Relaxed crystal structures

HeAl8 (Fm-3m), no spin, relaxed in r2SCAN:
{"group": "Fm-3m", "cell": {"a": 8.243}, "sites": [["He", "4a", 0, 0, 0], ["Al", "24e", 0.2662, 0, 0], ["Al", "8c", 0.25, 0.25, 0.25]]}

NiCuAl4 (P4/mmm), relaxed in r2SCAN:
{"group": "P4/mmm", "cell": {"a": 4.006, "c": 5.739}, "sites": [["Ni", "1a", 0, 0, 0], ["Cu", "1d", 0.5, 0.5, 0.5], ["Al", "4i", 0, 0.5, 0.2412]]}

ZrCuAl5 (P4/mmm), relaxed in r2SCAN:
{"group": "P4/mmm", "cell": {"a": 4.172, "c": 6.671}, "sites": [["Zr", "1a", 0, 0, 0], ["Cu", "1b", 0, 0, 0.5], ["Al", "1c", 0.5, 0.5, 0], ["Al", "4i", 0, 0.5, 0.2977]]}

TiCuAl3 (P4/mmm), relaxed in r2SCAN:
{"group": "P4/mmm", "cell": {"a": 4.008, "c": 13.96}, "sites": [["Ti", "1a", 0, 0, 0], ["Al", "1c", 0.5, 0.5, 0], ["Al", "4i", 0, 0.5, 0.1434], ["Ti", "2g", 0, 0, 0.2721], ["Cu", "2h", 0.5, 0.5, 0.2776], ["Al", "4i", 0, 0.5, 0.3988], ["Cu", "1b", 0, 0, 0.5]]}

ZrCuAl3 (P4/mmm), relaxed in r2SCAN:
{"group": "P4/mmm", "cell": {"a": 4.107, "c": 14.51}, "sites": [["Zr", "1a", 0, 0, 0], ["Al", "1c", 0.5, 0.5, 0], ["Al", "4i", 0, 0.5, 0.1431], ["Zr", "2g", 0, 0, 0.2741], ["Cu", "2h", 0.5, 0.5, 0.2856], ["Al", "4i", 0, 0.5, 0.4043], ["Cu", "1b", 0, 0, 0.5]]}

NiCu2Al4 (R-3m), relaxed in r2SCAN:
{"group": "R-3m", "cell": {"a": 4.093, "c": 19.876}, "sites": [["Ni", "3a", 0, 0, 0], ["Cu", "6c", 0, 0, 0.2501], ["Al", "6c", 0, 0, 0.1269], ["Al", "6c", 0, 0, 0.3764]]}

HeCu4Al8 (Pm-3m), no spin, relaxed in r2SCAN:
{"group": "Pm-3m", "cell": {"a": 5.783}, "sites": [["He", "1b", 0.5, 0.5, 0.5], ["Cu", "1a", 0, 0, 0], ["Cu", "3c", 0, 0.5, 0.5], ["Al", "8g", 0.2469, 0.2469, 0.2469]]}

NiCu3Al7 (R3m), relaxed in r2SCAN:
{"group": "R3m", "cell": {"a": 4.047, "c": 34.772}, "sites": [["Al", "3a", 0, 0, 0], ["Al", "3a", 0, 0, 0.1379], ["Cu", "3a", 0, 0, 0.2096], ["Al", "3a", 0, 0, 0.2793], ["Ni", "3a", 0, 0, 0.3493], ["Al", "3a", 0, 0, 0.4214], ["Al", "3a", 0, 0, 0.567], ["Cu", "3a", 0, 0, 0.6401], ["Al", "3a", 0, 0, 0.7114], ["Cu", "3a", 0, 0, 0.781], ["Al", "3a", 0, 0, 0.852]]}

NiCu3Al7 (Cm), relaxed in r2SCAN:
{"group": "Cm", "cell": {"a": 11.982, "b": 4.088, "c": 8.611, "beta": 128.97}, "sites": [["Cu", "2a", 0.7143, 0, 0.8571], ["Ni", "2a", 0.4385, 0, 0.7093], ["Cu", "2a", 0.8557, 0, 0.4306], ["Cu", "2a", 0.5756, 0, 0.2842], ["Al", "2a", 0.9292, 0, 0.2124], ["Al", "2a", 0.6415, 0, 0.0675], ["Al", "2a", 0.36, 0, 0.9202], ["Al", "2a", 0.0793, 0, 0.799], ["Al", "2a", 0.7949, 0, 0.6582], ["Al", "2a", 0.5046, 0, 0.4922], ["Al", "2a", 0.2122, 0, 0.3598]]}
